Relaxed structures from a DFT study of the reaction O-SiMe2(NMe2)* → O-SiHMe2* + MeN=CH2 (β-hydride elimination; following O-H* + SiMe2(NMe2)2 → O-SiMe2(NMe2)* + HNMe2; the grafted Si is bonded to one O of the surface) on α-cristobalite SiO2(101) with 4.9 single silanols per nm²

They can include metastable forms and reference structures, such as a clean host or a free molecule. Learned potentials proposed many of the starting structures, and made any amorphous part.

A slab (C2H22O64Si33), relaxed in r2SCAN+rVV10 with the first 40 atoms held:
121
Lattice="12.8567 0 0 -2.0524 12.6918 0 0 0 25" pbc="T T F"
H 7.08 2.814 6
H 3.353 5.987 6
H -0.375 9.16 6
H 8.755 12.333 6
H 1.73 0.184 6.474
H 10.859 3.357 6.474
H 7.132 6.53 6.474
H 3.405 9.703 6.474
O 5.86 1.102 7.332
O 2.133 4.275 7.332
O 11.262 7.448 7.332
O 7.535 10.621 7.332
Si 6.589 2.542 7.355
Si 2.862 5.715 7.355
Si -0.866 8.888 7.355
Si 8.264 12.061 7.355
Si 2.254 0.295 7.843
O 9.267 0.518 7.774
Si 11.383 3.467 7.843
O 5.539 3.691 7.774
Si 7.656 6.64 7.843
O 1.812 6.864 7.774
Si 3.929 9.813 7.843
O 10.941 10.037 7.774
O 0 2.816 7.898
O 9.129 5.989 7.898
O 5.402 9.162 7.898
O 1.675 12.335 7.898
Si 5.232 0.017 8.345
O 2.383 1.84 8.29
Si 1.505 3.19 8.345
O 11.512 5.013 8.29
Si 10.634 6.363 8.345
O 7.785 8.186 8.29
Si 6.907 9.536 8.345
O 4.058 11.358 8.29
O 7.806 2.577 8.414
O 4.078 5.75 8.414
O 0.351 8.923 8.414
O 9.481 12.096 8.414
Si 9.107 1.721 8.85
O 10.408 2.677 8.863
Si 5.378 4.891 8.851
O 6.679 5.848 8.863
Si 1.65 8.064 8.853
O 2.952 9.021 8.864
Si 10.78 11.238 8.854
O -0.774 12.194 8.864
O 5.249 0.659 9.823
O 1.524 3.835 9.822
O 10.664 7.013 9.818
O 6.893 10.17 9.832
O 5.19 4.295 10.341
O 1.458 7.485 10.35
O 8.932 1.154 10.352
O 10.588 10.67 10.355
O 0.064 2.184 11.245
O 9.159 5.386 11.219
O 1.73 11.701 11.246
Si 4.572 0.424 11.262
Si 0.849 3.602 11.262
Si 9.972 6.786 11.25
O 5.436 8.561 11.312
Si 6.238 9.967 11.293
O 3.554 1.637 11.585
O -0.169 4.811 11.589
O 8.971 8.011 11.565
O 5.251 11.2 11.634
Si 9.4 1.404 11.882
Si 5.659 4.529 11.874
Si 1.924 7.698 11.888
Si 11.058 10.885 11.892
O 7.131 3.924 12.139
O 3.387 7.077 12.147
O -0.328 10.275 12.14
O 10.859 0.779 12.167
O 9.533 2.976 12.225
O 5.775 6.101 12.206
O 2.046 9.267 12.249
O -1.681 12.452 12.262
O 5.724 0.453 12.394
Si 12.412 1.145 12.388
O 2.008 3.625 12.391
Si 8.672 4.335 12.36
O 11.121 6.787 12.389
Si 4.932 7.465 12.403
O 7.423 9.983 12.396
Si 1.221 10.646 12.373
Si 3.331 2.758 12.736
Si -0.41 5.928 12.74
Si 8.737 9.108 12.735
O 8.327 0.665 12.837
O 4.604 3.751 12.826
O 0.856 6.93 12.833
O 10.007 10.106 12.843
Si 5.022 12.334 12.771
O 8.904 5.021 13.821
O 1.456 11.313 13.845
O -0.203 1.825 13.85
O 5.132 8.041 13.906
O 8.401 8.347 14.136
H 0.707 1.79 14.178
O 2.981 2.031 14.152
H 9.809 4.975 14.161
O -0.761 5.199 14.153
H 8.724 7.445 14.244
H 6.045 8.157 14.198
H 2.344 11.201 14.205
O 4.773 11.656 14.207
H 3.382 1.172 14.321
H -0.376 4.331 14.316
H 7.728 11.993 15.002
H 7.438 10.292 15.392
C 7.223 11.318 15.697
Si 5.4 11.652 15.747
H 4.538 9.394 16.189
H 7.202 0.311 16.32
C 4.454 10.364 16.685
H 7.664 11.469 16.686
H 3.393 10.615 16.754
H 4.833 10.262 17.704

A slab (C2H22O64Si33), relaxed in r2SCAN+rVV10 with the first 40 atoms held:
121
Lattice="12.8567 0 0 -2.0524 12.6918 0 0 0 25" pbc="T T F"
H 7.08 2.814 6
H 3.353 5.987 6
H -0.375 9.16 6
H 8.755 12.333 6
H 1.73 0.184 6.474
H 10.859 3.357 6.474
H 7.132 6.53 6.474
H 3.405 9.703 6.474
O 5.86 1.102 7.332
O 2.133 4.275 7.332
O 11.262 7.448 7.332
O 7.535 10.621 7.332
Si 6.589 2.542 7.355
Si 2.862 5.715 7.355
Si -0.866 8.888 7.355
Si 8.264 12.061 7.355
Si 2.254 0.295 7.843
O 9.267 0.518 7.774
Si 11.383 3.467 7.843
O 5.539 3.691 7.774
Si 7.656 6.64 7.843
O 1.812 6.864 7.774
Si 3.929 9.813 7.843
O 10.941 10.037 7.774
O 0 2.816 7.898
O 9.129 5.989 7.898
O 5.402 9.162 7.898
O 1.675 12.335 7.898
Si 5.232 0.017 8.345
O 2.383 1.84 8.29
Si 1.505 3.19 8.345
O 11.512 5.013 8.29
Si 10.634 6.363 8.345
O 7.785 8.186 8.29
Si 6.907 9.536 8.345
O 4.058 11.358 8.29
O 7.806 2.577 8.414
O 4.078 5.75 8.414
O 0.351 8.923 8.414
O 9.481 12.096 8.414
Si 9.109 1.722 8.846
O 10.408 2.679 8.862
Si 5.378 4.891 8.853
O 6.679 5.848 8.863
Si 1.648 8.064 8.852
O 2.953 9.018 8.865
Si 10.78 11.238 8.852
O -0.774 12.193 8.864
O 5.259 0.642 9.832
O 1.531 3.834 9.822
O 10.662 7.013 9.819
O 6.898 10.161 9.837
O 8.942 1.145 10.343
O 5.194 4.298 10.345
O 1.431 7.49 10.346
O 10.578 10.668 10.35
O 0.089 2.159 11.234
O 9.173 5.373 11.22
O 1.757 11.664 11.249
Si 4.593 0.39 11.276
Si 0.865 3.581 11.263
Si 9.982 6.774 11.256
O 5.47 8.53 11.321
Si 6.257 9.944 11.303
O 3.57 1.598 11.605
O -0.163 4.779 11.6
O 8.979 7.991 11.593
O 5.259 11.164 11.659
Si 9.42 1.392 11.869
Si 5.67 4.512 11.879
Si 1.925 7.672 11.877
Si 11.071 10.87 11.88
O 7.145 3.907 12.13
O 3.39 7.036 12.07
O -0.318 10.242 12.094
O 10.878 0.763 12.15
O 9.553 2.963 12.217
O 5.782 6.079 12.238
O 2.056 9.233 12.275
O -1.656 12.434 12.262
O 5.738 0.408 12.418
Si 12.431 1.125 12.378
O 2.028 3.6 12.387
Si 8.686 4.317 12.356
O 11.139 6.768 12.387
Si 4.919 7.437 12.391
O 7.441 9.971 12.408
Si 1.224 10.612 12.368
Si 3.347 2.731 12.742
Si -0.399 5.902 12.744
O 8.342 0.658 12.815
O 4.623 3.719 12.828
O 0.875 6.894 12.834
Si 8.757 9.099 12.755
O 10.027 10.098 12.844
Si 5.052 12.31 12.787
O -0.19 1.811 13.839
O 8.914 4.992 13.823
O 1.409 11.291 13.841
O 5.009 8.019 13.898
H 0.718 1.775 14.171
O 2.991 2.019 14.165
H 9.823 4.961 14.155
O -0.758 5.179 14.16
O 8.445 8.372 14.175
O 4.875 11.657 14.243
H 3.387 1.159 14.34
H -0.38 4.308 14.322
H 8.736 7.461 14.287
H 5.881 8.222 14.254
H 2.247 11.114 14.282
H 7.704 12.602 15.275
H 8.647 1.241 15.613
H 6.806 9.672 15.769
Si 5.453 11.736 15.797
C 8.929 0.23 15.913
H 5.127 9.324 16.234
C 5.948 10.034 16.342
H 4.31 12.216 16.621
H 9.293 0.27 16.942
H 6.244 10.049 17.394

A slab (C2H22O64Si33), relaxed in r2SCAN+rVV10 with the first 40 atoms held:
121
Lattice="12.8567 0 0 -2.0524 12.6918 0 0 0 25" pbc="T T F"
H 7.08 2.814 6
H 3.353 5.987 6
H -0.375 9.16 6
H 8.755 12.333 6
H 1.73 0.184 6.474
H 10.859 3.357 6.474
H 7.132 6.53 6.474
H 3.405 9.703 6.474
O 5.86 1.102 7.332
O 2.133 4.275 7.332
O 11.262 7.448 7.332
O 7.535 10.621 7.332
Si 6.589 2.542 7.355
Si 2.862 5.715 7.355
Si -0.866 8.888 7.355
Si 8.264 12.061 7.355
Si 2.254 0.295 7.843
O 9.267 0.518 7.774
Si 11.383 3.467 7.843
O 5.539 3.691 7.774
Si 7.656 6.64 7.843
O 1.812 6.864 7.774
Si 3.929 9.813 7.843
O 10.941 10.037 7.774
O 0 2.816 7.898
O 9.129 5.989 7.898
O 5.402 9.162 7.898
O 1.675 12.335 7.898
Si 5.232 0.017 8.345
O 2.383 1.84 8.29
Si 1.505 3.19 8.345
O 11.512 5.013 8.29
Si 10.634 6.363 8.345
O 7.785 8.186 8.29
Si 6.907 9.536 8.345
O 4.058 11.358 8.29
O 7.806 2.577 8.414
O 4.078 5.75 8.414
O 0.351 8.923 8.414
O 9.481 12.096 8.414
Si 9.107 1.721 8.849
O 10.408 2.677 8.863
Si 5.377 4.89 8.853
O 6.679 5.848 8.863
Si 1.649 8.065 8.853
O 2.953 9.019 8.864
Si 10.78 11.238 8.852
O -0.774 12.193 8.864
O 5.262 0.654 9.824
O 1.532 3.834 9.822
O 10.658 7.011 9.821
O 6.9 10.162 9.835
O 8.93 1.15 10.348
O 5.189 4.297 10.344
O 1.442 7.497 10.352
O 10.582 10.672 10.353
O 0.08 2.167 11.231
O 9.168 5.371 11.223
O 1.76 11.669 11.232
Si 4.589 0.4 11.262
Si 0.862 3.585 11.262
Si 9.977 6.774 11.258
O 5.465 8.533 11.319
Si 6.252 9.947 11.297
O 3.558 1.6 11.588
O -0.16 4.788 11.597
O 8.975 7.992 11.594
O 5.253 11.17 11.639
Si 9.407 1.39 11.877
Si 5.66 4.512 11.88
Si 1.923 7.686 11.888
Si 11.065 10.88 11.885
O 10.87 0.766 12.143
O 7.136 3.91 12.132
O 3.388 7.057 12.106
O -0.32 10.263 12.111
O 9.538 2.96 12.228
O 5.771 6.079 12.237
O 2.048 9.249 12.283
O -1.666 12.444 12.268
O 5.736 0.426 12.4
Si 12.419 1.135 12.376
O 2.022 3.597 12.391
Si 8.676 4.319 12.361
O 11.134 6.77 12.389
Si 4.925 7.446 12.401
O 7.435 9.976 12.402
Si 1.224 10.633 12.364
Si 3.34 2.724 12.737
Si -0.401 5.908 12.744
O 8.34 0.643 12.829
O 4.613 3.716 12.827
O 0.867 6.907 12.837
Si 8.75 9.104 12.752
O 10.022 10.1 12.843
Si 5.04 12.309 12.772
O -0.208 1.828 13.835
O 8.902 5 13.825
O 1.424 11.336 13.827
O 5.059 8.033 13.905
H 3.305 1.073 14.246
H 0.698 1.789 14.174
O 3.002 1.984 14.151
H 9.807 4.958 14.166
O -0.752 5.179 14.158
H 5.947 8.23 14.225
O 8.425 8.379 14.172
H 2.299 11.229 14.217
O 4.812 11.624 14.207
H -0.392 4.297 14.303
H 8.73 7.474 14.293
H 6.88 9.954 15.81
Si 5.178 11.747 15.818
H 8.155 0.206 15.991
H 5.149 0.289 16.339
H 5.282 9.331 16.26
C 5.972 10.17 16.378
H 2.879 11.239 16.596
C 3.578 12.072 16.71
H 6.249 10.232 17.433
H 3.747 12.207 17.781

A slab (C2H22O64Si33), relaxed in r2SCAN+rVV10 with the first 40 atoms held:
121
Lattice="12.8567 0 0 -2.0524 12.6918 0 0 0 25" pbc="T T F"
H 7.08 2.814 6
H 3.353 5.987 6
H -0.375 9.16 6
H 8.755 12.333 6
H 1.73 0.184 6.474
H 10.859 3.357 6.474
H 7.132 6.53 6.474
H 3.405 9.703 6.474
O 5.86 1.102 7.332
O 2.133 4.275 7.332
O 11.262 7.448 7.332
O 7.535 10.621 7.332
Si 6.589 2.542 7.355
Si 2.862 5.715 7.355
Si -0.866 8.888 7.355
Si 8.264 12.061 7.355
Si 2.254 0.294 7.843
O 9.266 0.518 7.774
Si 11.383 3.467 7.843
O 5.539 3.691 7.774
Si 7.656 6.64 7.843
O 1.812 6.864 7.774
Si 3.929 9.813 7.843
O 10.942 10.037 7.774
O 0 2.816 7.898
O 9.129 5.989 7.898
O 5.402 9.162 7.898
O 1.675 12.335 7.898
Si 5.232 0.017 8.345
O 2.383 1.84 8.29
Si 1.505 3.19 8.345
O 11.512 5.013 8.29
Si 10.634 6.363 8.345
O 7.785 8.186 8.29
Si 6.907 9.536 8.345
O 4.058 11.358 8.29
O 7.806 2.577 8.414
O 4.078 5.75 8.414
O 0.351 8.923 8.414
O 9.48 12.096 8.414
Si 9.106 1.72 8.852
O 10.408 2.676 8.863
Si 5.378 4.891 8.854
O 6.679 5.848 8.863
Si 1.649 8.065 8.853
O 2.953 9.019 8.864
Si 10.78 11.238 8.854
O -0.774 12.194 8.864
O 5.254 0.658 9.823
O 1.529 3.836 9.822
O 10.663 7.011 9.819
O 6.901 10.165 9.833
O 5.191 4.306 10.348
O 8.927 1.154 10.354
O 1.444 7.494 10.351
O 10.588 10.67 10.355
O 0.072 2.177 11.238
O 9.167 5.376 11.222
O 1.746 11.688 11.244
Si 4.58 0.416 11.262
Si 0.854 3.595 11.261
Si 9.974 6.781 11.253
O 5.451 8.548 11.314
Si 6.25 9.956 11.294
O 3.557 1.624 11.586
O -0.166 4.802 11.591
O 8.972 8.003 11.574
O 5.258 11.187 11.63
Si 9.4 1.395 11.885
Si 5.656 4.529 11.885
Si 1.92 7.694 11.887
Si 11.061 10.882 11.891
O 7.131 3.927 12.146
O 3.384 7.066 12.117
O -0.323 10.272 12.132
O 10.863 0.775 12.156
O 9.525 2.965 12.238
O 5.768 6.097 12.24
O 2.047 9.259 12.267
O -1.675 12.449 12.264
O 5.734 0.447 12.392
Si 12.414 1.141 12.382
O 2.013 3.614 12.391
Si 8.674 4.33 12.365
O 11.127 6.781 12.388
Si 4.92 7.463 12.404
O 7.429 9.974 12.401
Si 1.223 10.642 12.374
Si 3.333 2.744 12.737
Si -0.408 5.92 12.741
Si 8.745 9.099 12.748
O 8.337 0.642 12.842
O 4.605 3.738 12.83
O 0.86 6.919 12.836
O 10.012 10.102 12.843
Si 5.027 12.318 12.768
O -0.204 1.828 13.842
O 8.908 5.02 13.825
O 1.446 11.326 13.841
O 5.06 8.061 13.904
H 0.706 1.796 14.169
O 2.985 2.009 14.15
H 9.817 4.987 14.156
O -0.764 5.188 14.153
H 8.713 7.427 14.24
H 5.949 8.253 14.229
O 8.432 8.345 14.153
H 2.332 11.224 14.21
O 4.748 11.641 14.199
H 3.341 1.123 14.283
H -0.388 4.315 14.309
H 6.537 10.196 15.308
Si 5.44 11.148 15.623
H 8.942 0.43 15.88
H 3.706 9.45 16.006
C 6.134 12.63 16.496
C 4.097 10.296 16.575
H 7.405 0.669 16.717
H 3.273 10.978 16.798
H 6.605 12.344 17.438
H 4.47 9.911 17.527

A slab (C2H22O64Si33), relaxed in r2SCAN+rVV10 with the first 40 atoms held:
121
Lattice="12.8567 0 0 -2.0524 12.6918 0 0 0 25" pbc="T T F"
H 7.08 2.814 6
H 3.353 5.987 6
H -0.375 9.16 6
H 8.755 12.333 6
H 1.73 0.184 6.474
H 10.859 3.357 6.474
H 7.132 6.53 6.474
H 3.405 9.703 6.474
O 5.86 1.102 7.332
O 2.133 4.275 7.332
O 11.262 7.448 7.332
O 7.535 10.621 7.332
Si 6.589 2.542 7.355
Si 2.862 5.715 7.355
Si -0.866 8.888 7.355
Si 8.264 12.061 7.355
Si 2.254 0.294 7.843
O 9.266 0.518 7.774
Si 11.383 3.467 7.843
O 5.539 3.691 7.774
Si 7.656 6.64 7.843
O 1.812 6.864 7.774
Si 3.929 9.813 7.843
O 10.942 10.037 7.774
O 0 2.816 7.898
O 9.129 5.989 7.898
O 5.402 9.162 7.898
O 1.675 12.335 7.898
Si 5.232 0.017 8.345
O 2.383 1.84 8.29
Si 1.505 3.19 8.345
O 11.512 5.013 8.29
Si 10.634 6.363 8.345
O 7.785 8.186 8.29
Si 6.907 9.536 8.345
O 4.058 11.358 8.29
O 7.806 2.577 8.414
O 4.078 5.75 8.414
O 0.351 8.923 8.414
O 9.48 12.096 8.414
Si 9.11 1.721 8.85
Si 10.775 11.238 8.848
O 10.409 2.679 8.862
Si 5.378 4.891 8.851
O 6.678 5.849 8.863
Si 1.649 8.064 8.853
O 2.951 9.021 8.865
O -0.773 12.187 8.867
O 5.229 0.62 9.848
O 1.54 3.847 9.814
O 10.676 7.021 9.815
O 6.917 10.168 9.829
O 5.203 4.296 10.344
O 1.453 7.483 10.349
O 10.529 10.664 10.337
O 8.951 1.154 10.352
O 0.169 2.125 11.228
O 9.205 5.363 11.202
Si 4.628 0.421 11.333
Si 0.89 3.574 11.257
Si 10.003 6.77 11.252
O 5.457 8.57 11.313
Si 6.276 9.966 11.294
O 1.782 11.703 11.395
O -0.17 4.743 11.6
O 8.989 7.974 11.597
O 5.307 11.209 11.631
O 3.622 1.639 11.679
Si 9.464 1.398 11.87
Si 5.706 4.543 11.865
Si 1.941 7.658 11.883
Si 11.066 10.833 11.851
O -0.327 10.166 11.97
O 10.929 0.772 12.116
O 7.174 3.92 12.116
O 3.416 7.047 12.095
O 9.59 2.969 12.22
O 5.829 6.116 12.185
Si 8.717 4.319 12.346
O 2.037 9.216 12.301
O -1.627 12.388 12.258
O 5.817 0.464 12.428
Si 12.485 1.097 12.366
O 2.056 3.64 12.374
O 11.163 6.761 12.381
Si 4.95 7.46 12.385
O 7.461 9.966 12.395
Si 1.179 10.58 12.384
Si -0.387 5.877 12.738
O 8.411 0.663 12.842
Si 3.381 2.808 12.777
O 4.663 3.789 12.848
O 0.898 6.855 12.829
Si 8.763 9.083 12.757
O 10.048 10.065 12.848
Si 5.113 12.326 12.788
O -0.134 1.78 13.828
O 8.936 5.011 13.808
O 5.091 8.017 13.898
O 1.249 11.215 13.884
H 9.841 4.97 14.148
H 0.775 1.757 14.16
O 2.995 2.198 14.235
O -0.75 5.165 14.158
H 5.979 8.239 14.203
O 8.433 8.352 14.172
O 4.97 11.612 14.211
H -0.374 4.293 14.322
H 8.696 7.43 14.265
H 0.938 10.661 14.603
H 3.647 1.675 14.713
H 4.43 0.062 15.351
H 5.657 1.364 15.454
H 3.178 9.786 15.8
Si 4.569 11.811 15.793
C 5.3 0.432 15.902
H 4.775 9.439 16.442
C 3.973 10.179 16.439
H 5.781 12.258 16.527
H 5.007 0.638 16.933
H 3.591 10.269 17.458
